Relaxed point defects in MgZn4O5 (I-4m2)

Each is one defect in a periodic cell, named by the atoms that it adds and removes. Nearby atoms may have rearranged, and its site needn't be the most stable one. Unless it was free, the lattice is the bulk crystal's, which may come from another functional.

Zn in place of one O atom (Mg9O44Zn37, charge +3, atomic moments summing to 0.7 μB), relaxed in r2SCAN:
90
Lattice="9.6873 0 0 0 9.6873 0 4.8437 4.8437 11.315" pbc="T T T"
Mg 9.687 3.235 0.006
Mg 9.677 6.46 0.004
Mg 9.685 9.684 0.007
O 3.231 1.612 1.081
O 6.429 1.613 1.074
O 9.69 1.616 1.111
O 6.48 4.84 1.121
O 9.676 4.843 1.138
O 3.25 4.855 1.061
O 3.251 8.057 1.066
O 6.479 8.075 1.122
O 9.676 8.076 1.139
Zn 8.043 1.62 2.074
Zn 1.637 1.618 2.198
Zn 4.822 1.613 2.211
Zn 1.664 4.899 2.172
Zn 4.838 4.871 2.212
Zn 8.064 4.886 2.237
Zn 1.663 8.017 2.175
Zn 4.839 8.048 2.217
Zn 8.063 8.033 2.236
O 1.665 3.245 3.322
O 4.818 3.231 3.336
O 1.665 9.674 3.32
O 4.82 9.685 3.341
O 1.603 6.456 3.393
O 4.846 6.457 3.384
O 8.079 6.46 3.426
O 8.079 3.15 3.468
O 8.08 9.77 3.469
Zn 9.829 3.604 4.338
Zn 9.83 9.312 4.338
Zn 3.243 3.263 4.504
Zn 6.306 3.365 4.507
Zn 3.234 6.456 4.513
Zn 6.435 6.458 4.529
Zn 9.699 6.458 4.537
Zn 6.309 9.544 4.511
Zn 3.242 9.661 4.503
Zn 8.38 11.304 4.772
O 3.223 4.843 5.647
O 3.223 8.074 5.644
O 3.247 11.304 5.605
O 6.547 11.3 5.604
O 6.448 4.861 5.683
O 9.686 4.87 5.711
O 9.686 8.045 5.712
O 6.448 8.05 5.689
Zn 4.815 4.868 6.812
Zn 8.045 4.874 6.822
Zn 11.34 4.87 6.824
Zn 4.812 8.045 6.817
Zn 8.047 8.043 6.828
Zn 11.341 8.039 6.825
Zn 4.838 11.306 6.786
Zn 11.572 11.296 6.951
Zn 7.801 11.308 7.201
O 4.84 6.454 7.946
O 4.842 9.703 7.889
O 11.303 9.683 7.906
O 4.842 12.904 7.892
O 11.302 12.912 7.902
O 8.073 6.456 7.953
O 11.315 6.454 7.951
O 8.051 9.637 7.981
O 8.049 12.975 7.984
Zn 6.455 6.46 9.081
Zn 9.694 6.458 9.077
Zn 12.925 6.455 9.093
Zn 6.386 9.65 9.12
Zn 9.712 9.675 9.084
Zn 12.939 9.675 9.086
Zn 9.711 12.929 9.078
Zn 12.935 12.928 9.081
Zn 6.385 12.963 9.123
O 9.692 4.838 10.193
O 12.92 4.832 10.214
O 6.445 4.858 10.228
O 6.445 8.064 10.223
O 9.692 8.076 10.194
O 12.921 8.08 10.213
O 6.439 11.305 10.189
O 9.71 11.304 10.174
O 12.918 11.303 10.192
Mg 8.081 4.843 11.293
Mg 8.079 8.066 11.291
Mg 11.292 8.085 11.294
Mg 8.085 11.302 11.257
Mg 11.306 11.302 11.307
Mg 11.291 14.516 11.294

One O vacancy (Mg18O89Zn72, charge +2), relaxed in r2SCAN:
179
Lattice="-9.6873 -9.6873 0 -1.6146 -8.0728 11.315 -12.9165 6.4582 0" pbc="T T T"
Mg -12.92 -6.453 0
Mg -16.151 -6.45 0.006
Mg -12.925 -3.222 0.004
Mg -9.687 -3.237 0.013
Mg -6.454 -3.234 0
Mg -16.127 0.004 -0.001
Mg -12.909 0.008 0.005
Mg -9.692 -0.003 0.011
Mg -6.466 -0.002 0.003
Mg -12.919 3.24 0.009
Mg -9.68 3.231 0.001
O -12.933 -8.076 1.101
O -9.691 -8.075 1.113
O -9.685 -4.857 1.131
O -19.357 -4.838 1.1
O -16.145 -4.836 1.106
O -12.931 -4.842 1.105
O -6.437 -4.85 1.104
O -19.362 -1.614 1.109
O -16.132 -1.609 1.108
O -12.908 -1.609 1.11
O -9.691 -1.62 1.113
O -6.467 -1.618 1.105
O -3.252 -1.613 1.093
O -16.128 1.616 1.114
O -12.905 1.624 1.111
O -9.687 1.616 1.107
O -6.466 1.614 1.102
O -12.92 4.858 1.131
Zn -14.549 -8.075 2.246
Zn -11.319 -8.077 2.211
Zn -8.06 -8.073 2.212
Zn -20.952 -4.87 2.21
Zn -11.335 -4.813 2.215
Zn -8.034 -4.818 2.215
Zn -17.739 -1.611 2.244
Zn -1.655 -1.645 2.209
Zn -17.747 -4.841 2.255
Zn -14.545 -4.839 2.255
Zn -4.82 -4.847 2.251
Zn -14.523 -1.608 2.254
Zn -11.304 -1.615 2.258
Zn -8.079 -1.623 2.253
Zn -4.86 -1.62 2.25
Zn -14.515 1.619 2.255
Zn -11.294 1.617 2.255
Zn -8.076 1.611 2.254
O -14.537 -9.688 3.383
O -11.325 -9.678 3.383
O -8.055 -9.675 3.387
O -17.767 -6.457 3.384
O -14.537 -6.462 3.383
O -11.321 -6.474 3.383
O -8.055 -6.474 3.389
O -4.834 -6.461 3.389
O -20.997 -6.442 3.395
O -17.753 -3.223 3.388
O -14.521 -3.227 3.386
O -11.292 -3.242 3.398
O -8.076 -3.246 3.397
O -4.845 -3.231 3.386
O -1.614 -3.212 3.397
O -14.518 0.008 3.388
O -11.298 0.002 3.388
O -8.077 -0.008 3.383
Zn -9.69 -10.049 4.258
Zn -9.688 -6.106 4.265
Zn -16.157 -9.691 4.517
Zn -12.95 -9.708 4.522
Zn -22.607 -6.525 4.525
Zn -19.372 -6.464 4.521
Zn -16.157 -6.449 4.514
Zn -12.949 -6.436 4.519
Zn -6.425 -6.44 4.519
Zn -19.342 -3.249 4.52
Zn -16.133 -3.231 4.514
Zn -12.918 -3.218 4.524
Zn -9.684 -3.161 4.529
Zn -6.452 -3.224 4.524
Zn -3.24 -3.238 4.523
Zn -16.129 0.005 4.516
Zn -12.91 -0.011 4.523
Zn -9.687 0.016 4.522
O -16.161 -8.07 5.639
O -12.926 -8.072 5.642
O -6.446 -8.073 5.646
O -16.121 -1.613 5.644
O -12.914 -11.303 5.657
O -9.69 -11.311 5.671
O -19.38 -8.064 5.659
O -19.376 -4.841 5.659
O -16.144 -4.84 5.653
O -12.915 -4.844 5.656
O -9.689 -4.837 5.669
O -6.46 -4.847 5.658
O -3.228 -4.845 5.659
O -12.903 -1.617 5.661
O -9.681 -1.591 5.673
O -6.452 -1.614 5.655
O -12.916 1.597 5.674
Zn -14.534 -11.309 6.794
Zn -11.322 -11.336 6.799
Zn -8.054 -11.333 6.795
Zn -20.984 -8.082 6.801
Zn -17.767 -8.07 6.791
Zn -14.595 -8.071 6.79
Zn -4.773 -8.072 6.789
Zn -1.619 -4.858 6.8
Zn -17.75 -4.845 6.79
Zn -14.538 -4.836 6.79
Zn -11.323 -4.81 6.796
Zn -8.055 -4.816 6.796
Zn -4.837 -4.842 6.792
Zn -14.513 -1.613 6.792
Zn -11.299 -1.602 6.804
Zn -8.059 -1.599 6.797
Zn -7.716 -8.072 7.047
Zn -11.669 -8.073 7.058
O -14.531 -12.919 7.926
O -11.299 -12.925 7.934
O -20.984 -9.684 7.94
O -17.747 -9.677 7.925
O -14.513 -9.683 7.916
O -11.297 -9.708 7.932
O -8.09 -9.704 7.929
O -20.989 -6.461 7.932
O -17.748 -6.453 7.922
O -14.514 -6.459 7.917
O -4.859 -6.463 7.922
O -11.295 -6.439 7.931
O -8.088 -6.443 7.929
O -17.775 -3.222 7.919
O -14.535 -3.228 7.925
O -11.3 -3.224 7.93
O -8.074 -3.223 7.923
O -14.536 -0.006 7.933
Zn -16.147 -12.895 9.061
Zn -12.921 -12.933 9.064
Zn -9.683 -12.93 9.071
Zn -22.604 -9.687 9.065
Zn -19.36 -9.683 9.063
Zn -16.14 -9.674 9.062
Zn -12.951 -9.723 9.11
Zn -9.694 -9.699 9.101
Zn -6.433 -9.725 9.1
Zn -19.361 -6.479 9.055
Zn -16.138 -6.45 9.064
Zn -3.231 -6.459 9.063
Zn -12.949 -6.418 9.109
Zn -9.691 -6.449 9.101
Zn -6.432 -6.42 9.102
Zn -16.148 -3.23 9.06
Zn -12.92 -3.21 9.059
Zn -9.686 -3.214 9.065
O -12.919 -14.538 10.211
O -9.684 -14.535 10.215
O -19.368 -11.296 10.205
O -16.141 -11.289 10.2
O -12.914 -11.323 10.219
O -9.69 -11.311 10.213
O -6.457 -11.322 10.207
O -19.358 -8.074 10.208
O -16.128 -8.063 10.201
O -12.908 -8.071 10.19
O -9.695 -8.075 10.203
O -6.476 -8.073 10.183
O -3.237 -8.074 10.203
O -16.14 -4.837 10.206
O -12.917 -4.819 10.217
O -9.686 -4.835 10.202
O -6.464 -4.823 10.211
O -12.92 -1.611 10.212
Mg -11.301 -14.534 11.312
Mg -20.982 -11.296 11.305
Mg -17.755 -11.292 11.313
Mg -20.974 -8.077 11.306
Mg -4.856 -8.072 11.3
Mg -1.621 -8.073 11.308
Mg -17.756 -4.855 11.311

One Mg vacancy (Mg17O90Zn72, charge -2), relaxed in r2SCAN:
179
Lattice="-9.6873 -9.6873 0 -1.6146 -8.0728 11.315 -12.9165 6.4582 0" pbc="T T T"
Mg -16.149 -6.459 0.006
Mg -12.902 -6.478 -0.001
Mg -6.475 -6.474 0
Mg -19.394 -3.227 0.015
Mg -16.129 -3.231 0.02
Mg -12.905 -3.245 -0.001
Mg -6.458 -3.231 0
Mg -3.215 -3.216 0.001
Mg -16.153 0.002 0.004
Mg -6.481 -0.001 0.017
Mg -3.207 0.001 0.012
Mg -9.703 3.249 0.001
O -12.951 -8.073 1.129
O -16.125 -4.85 1.121
O -12.91 -4.856 1.106
O -19.34 -4.843 1.127
O -9.686 -4.814 1.08
O -6.459 -4.848 1.102
O -19.34 -1.612 1.128
O -16.125 -1.61 1.117
O -12.912 -1.627 1.099
O -9.699 -1.605 1.097
O -6.481 -1.621 1.116
O -3.259 -1.617 1.124
O -16.149 1.619 1.107
O -12.921 1.584 1.08
O -9.702 1.623 1.102
O -6.485 1.616 1.119
O -9.685 -7.885 1.241
O -12.911 4.66 1.236
Zn -11.279 -8.102 2.21
Zn -8.092 -8.099 2.213
Zn -11.279 -4.88 2.243
Zn -8.089 -4.882 2.239
Zn -21.009 -4.812 2.212
Zn -1.588 -1.588 2.208
Zn -14.517 1.647 2.244
Zn -11.33 1.643 2.245
Zn -14.55 -8.081 2.257
Zn -14.512 -4.854 2.263
Zn -17.745 -4.839 2.264
Zn -4.848 -4.846 2.251
Zn -17.743 -1.608 2.266
Zn -14.515 -1.606 2.262
Zn -11.305 -1.62 2.254
Zn -8.095 -1.631 2.253
Zn -4.855 -1.615 2.255
Zn -8.102 1.615 2.257
O -14.563 -9.692 3.401
O -11.33 -9.688 3.404
O -8.035 -9.685 3.404
O -20.963 -6.462 3.403
O -17.754 -6.463 3.393
O -14.544 -6.467 3.399
O -11.324 -6.457 3.412
O -8.032 -6.455 3.412
O -4.822 -6.449 3.401
O -17.729 -3.225 3.402
O -14.518 -3.229 3.391
O -11.303 -3.241 3.376
O -8.092 -3.246 3.377
O -4.871 -3.231 3.393
O -1.647 -3.228 3.409
O -14.524 0.015 3.383
O -11.311 0.004 3.374
O -8.097 -0.009 3.384
Zn -16.177 -9.696 4.525
Zn -12.933 -9.688 4.518
Zn -9.682 -9.682 4.477
Zn -19.374 -6.458 4.525
Zn -16.153 -6.469 4.532
Zn -12.922 -6.462 4.525
Zn -9.676 -6.476 4.483
Zn -6.438 -6.458 4.539
Zn -22.603 -6.428 4.482
Zn -19.353 -3.221 4.529
Zn -16.124 -3.222 4.545
Zn -12.904 -3.222 4.531
Zn -9.699 -3.242 4.524
Zn -6.486 -3.238 4.519
Zn -3.247 -3.219 4.52
Zn -16.127 0.009 4.536
Zn -12.915 0.015 4.529
Zn -9.713 -0.008 4.524
O -9.68 -11.284 5.648
O -9.672 -8.079 5.65
O -9.677 -4.863 5.646
O -12.912 1.644 5.639
O -12.938 -11.295 5.666
O -19.369 -8.08 5.652
O -16.161 -8.087 5.664
O -12.927 -8.079 5.667
O -6.429 -8.071 5.675
O -16.14 -4.854 5.655
O -19.362 -4.845 5.656
O -12.919 -4.845 5.654
O -6.464 -4.833 5.666
O -3.231 -4.829 5.66
O -16.132 -1.606 5.669
O -12.916 -1.605 5.656
O -9.707 -1.625 5.652
O -6.487 -1.622 5.659
Zn -14.555 -11.304 6.788
Zn -11.299 -11.29 6.769
Zn -8.062 -11.277 6.782
Zn -20.993 -8.053 6.783
Zn -17.775 -8.097 6.802
Zn -14.542 -8.089 6.791
Zn -11.289 -8.074 6.771
Zn -8.058 -8.069 6.787
Zn -4.819 -8.075 6.837
Zn -17.752 -4.855 6.795
Zn -14.527 -4.853 6.796
Zn -11.295 -4.859 6.778
Zn -8.077 -4.853 6.8
Zn -4.843 -4.838 6.793
Zn -1.602 -4.821 6.783
Zn -14.521 -1.609 6.826
Zn -11.317 -1.612 6.825
Zn -8.103 -1.632 6.798
O -14.545 -12.905 7.927
O -11.302 -12.89 7.915
O -20.984 -9.655 7.897
O -17.781 -9.708 7.938
O -14.548 -9.697 7.931
O -11.297 -9.682 7.918
O -8.058 -9.676 7.935
O -17.768 -6.48 7.923
O -14.537 -6.477 7.92
O -11.294 -6.472 7.918
O -8.065 -6.462 7.94
O -20.985 -6.434 7.916
O -4.852 -6.43 7.911
O -17.763 -3.26 7.912
O -14.529 -3.25 7.909
O -11.292 -3.259 7.896
O -8.088 -3.239 7.938
O -14.526 0.035 7.903
Zn -12.917 -9.69 9.044
Zn -12.914 -6.459 9.049
Zn -16.157 -12.932 9.066
Zn -12.919 -12.911 9.05
Zn -9.685 -12.904 9.052
Zn -22.63 -9.712 9.096
Zn -19.415 -9.706 9.077
Zn -16.166 -9.706 9.068
Zn -9.678 -9.667 9.054
Zn -6.428 -9.672 9.08
Zn -19.38 -6.46 9.067
Zn -16.153 -6.469 9.061
Zn -6.431 -6.478 9.079
Zn -3.196 -6.482 9.093
Zn -9.686 -6.447 9.064
Zn -16.116 -3.202 9.104
Zn -12.938 -3.202 9.094
Zn -9.722 -3.215 9.074
O -3.414 -8.068 10.076
O -12.723 -1.613 10.071
O -12.92 -14.504 10.186
O -9.685 -14.502 10.185
O -19.341 -11.305 10.233
O -16.137 -11.316 10.215
O -12.916 -11.291 10.195
O -9.681 -11.281 10.196
O -6.455 -11.305 10.214
O -19.382 -8.074 10.212
O -16.158 -8.092 10.203
O -12.921 -8.082 10.191
O -9.702 -8.063 10.212
O -6.494 -8.074 10.237
O -16.148 -4.871 10.19
O -12.911 -4.867 10.185
O -9.691 -4.842 10.216
O -6.459 -4.848 10.219
Mg -11.303 -14.556 11.298
Mg -11.299 -11.287 11.297
Mg -14.537 -8.089 11.298
Mg -11.319 -8.06 11.311
Mg -14.529 -4.82 11.299

One Zn vacancy (Mg18O90Zn71, charge -2), relaxed in r2SCAN:
179
Lattice="-9.6873 -9.6873 0 -1.6146 -8.0728 11.315 -12.9165 6.4582 0" pbc="T T T"
Mg -9.68 -9.681 0.021
Mg -12.922 -6.45 0
Mg -19.382 -3.229 0.016
Mg -16.163 -3.243 0.005
Mg -16.157 -0.018 0.008
Mg -3.213 -0.001 0.027
Mg -16.144 3.218 0.003
Mg -12.916 3.223 0.005
Mg -6.462 3.222 0.004
O -12.93 -8.049 1.09
O -9.681 -8.042 1.079
O -19.357 -4.868 1.078
O -16.15 -4.853 1.114
O -12.926 -4.833 1.104
O -9.685 -4.824 1.091
O -6.453 -4.83 1.095
O -19.36 -1.589 1.075
O -16.154 -1.631 1.111
O -12.929 -1.619 1.105
O -9.685 -1.614 1.096
O -6.451 -1.61 1.105
O -3.235 -1.638 1.091
O -16.15 1.597 1.105
O -12.92 1.599 1.1
O -9.683 1.601 1.094
O -6.458 1.611 1.113
O -12.914 4.83 1.086
Zn -11.297 -4.839 2.238
Zn -8.071 -4.829 2.244
Zn -11.303 -1.619 2.236
Zn -8.064 -1.603 2.24
Zn -11.3 1.608 2.241
Zn -14.511 -8.091 2.261
Zn -11.272 -8.086 2.274
Zn -8.09 -8.09 2.276
Zn -14.535 -4.858 2.257
Zn -21.006 -4.817 2.276
Zn -17.784 -4.833 2.259
Zn -4.848 -4.847 2.257
Zn -17.79 -1.629 2.259
Zn -14.543 -1.631 2.254
Zn -4.818 -1.608 2.259
Zn -1.586 -1.585 2.287
Zn -14.532 1.604 2.254
Zn -8.075 1.615 2.252
O -11.442 -9.676 3.277
O -7.917 -9.683 3.274
O -14.564 -9.693 3.402
O -20.981 -6.485 3.364
O -17.763 -6.462 3.39
O -14.531 -6.464 3.397
O -4.848 -6.461 3.39
O -11.303 -6.427 3.372
O -8.067 -6.426 3.367
O -1.616 -3.255 3.373
O -17.724 -3.232 3.398
O -14.521 -3.242 3.391
O -11.303 -3.221 3.376
O -8.071 -3.21 3.381
O -4.843 -3.233 3.393
O -14.539 -0.02 3.383
O -11.308 -0.014 3.374
O -8.091 0.002 3.389
Zn -16.158 -9.689 4.525
Zn -12.859 -9.681 4.514
Zn -16.15 -6.459 4.523
Zn -12.894 -6.477 4.521
Zn -9.682 -6.505 4.517
Zn -6.48 -6.478 4.523
Zn -22.597 -6.41 4.515
Zn -19.395 -6.442 4.521
Zn -19.42 -3.23 4.519
Zn -16.138 -3.232 4.533
Zn -12.909 -3.248 4.522
Zn -9.689 -3.222 4.514
Zn -6.459 -3.235 4.522
Zn -3.211 -3.209 4.522
Zn -16.153 0.003 4.525
Zn -12.921 -0.013 4.515
Zn -9.703 0.012 4.52
O -9.686 -4.811 5.645
O -12.92 1.581 5.639
O -12.943 -11.298 5.667
O -19.388 -8.069 5.656
O -16.167 -8.074 5.664
O -12.946 -8.069 5.673
O -6.424 -8.072 5.671
O -12.91 -4.853 5.662
O -19.341 -4.848 5.668
O -16.127 -4.85 5.666
O -6.459 -4.848 5.657
O -3.231 -4.84 5.656
O -16.129 -1.612 5.663
O -12.914 -1.633 5.651
O -9.701 -1.603 5.65
O -6.48 -1.619 5.662
O -9.683 -11.45 5.754
O -9.684 -7.922 5.758
Zn -11.274 -11.271 6.745
Zn -8.093 -11.275 6.745
Zn -11.276 -8.095 6.748
Zn -8.091 -8.099 6.749
Zn -14.539 -11.3 6.788
Zn -21.014 -8.051 6.786
Zn -17.781 -8.074 6.791
Zn -14.543 -8.082 6.791
Zn -4.832 -8.076 6.801
Zn -14.517 -4.853 6.799
Zn -11.282 -4.873 6.788
Zn -8.086 -4.876 6.786
Zn -17.749 -4.842 6.795
Zn -4.844 -4.848 6.789
Zn -1.601 -4.816 6.784
Zn -14.52 -1.611 6.796
Zn -11.307 -1.621 6.793
Zn -8.093 -1.629 6.789
O -14.555 -12.917 7.928
O -11.333 -12.913 7.94
O -20.999 -9.688 7.917
O -17.782 -9.696 7.922
O -14.561 -9.692 7.938
O -11.324 -9.684 7.943
O -8.038 -9.688 7.94
O -20.967 -6.463 7.938
O -17.752 -6.466 7.929
O -14.542 -6.467 7.935
O -8.036 -6.459 7.948
O -4.825 -6.455 7.934
O -17.73 -3.233 7.938
O -14.522 -3.231 7.929
O -11.307 -3.238 7.922
O -8.09 -3.24 7.92
O -14.528 0.008 7.92
O -11.323 -6.457 7.95
Zn -9.69 -12.894 9.024
Zn -9.678 -9.683 9.021
Zn -9.677 -6.475 9.029
Zn -16.169 -12.923 9.056
Zn -12.933 -12.907 9.057
Zn -22.608 -9.679 9.065
Zn -19.398 -9.693 9.063
Zn -16.174 -9.691 9.063
Zn -12.93 -9.688 9.053
Zn -6.439 -9.687 9.064
Zn -19.372 -6.46 9.059
Zn -16.151 -6.467 9.07
Zn -12.923 -6.462 9.066
Zn -6.44 -6.464 9.076
Zn -3.216 -6.453 9.072
Zn -16.128 -3.227 9.083
Zn -12.91 -3.229 9.074
Zn -9.698 -3.242 9.065
O -12.925 -14.519 10.206
O -9.686 -14.511 10.187
O -19.383 -11.31 10.201
O -16.166 -11.306 10.205
O -12.937 -11.296 10.212
O -9.684 -11.29 10.195
O -6.449 -11.31 10.205
O -19.368 -8.079 10.2
O -16.158 -8.084 10.214
O -12.927 -8.079 10.213
O -9.678 -8.079 10.2
O -6.438 -8.076 10.219
O -3.218 -8.068 10.214
O -16.143 -4.856 10.208
O -9.68 -4.861 10.196
O -12.92 -4.848 10.209
O -6.463 -4.834 10.21
O -12.915 -1.609 10.205
Mg -11.299 -14.514 11.3
Mg -8.074 -14.517 11.299
Mg -14.551 -11.301 11.312
Mg -11.302 -11.293 11.293
Mg -8.068 -11.289 11.304
Mg -14.54 -8.082 11.313
Mg -11.295 -8.078 11.298
Mg -8.063 -8.07 11.311
Mg -11.296 -4.856 11.303
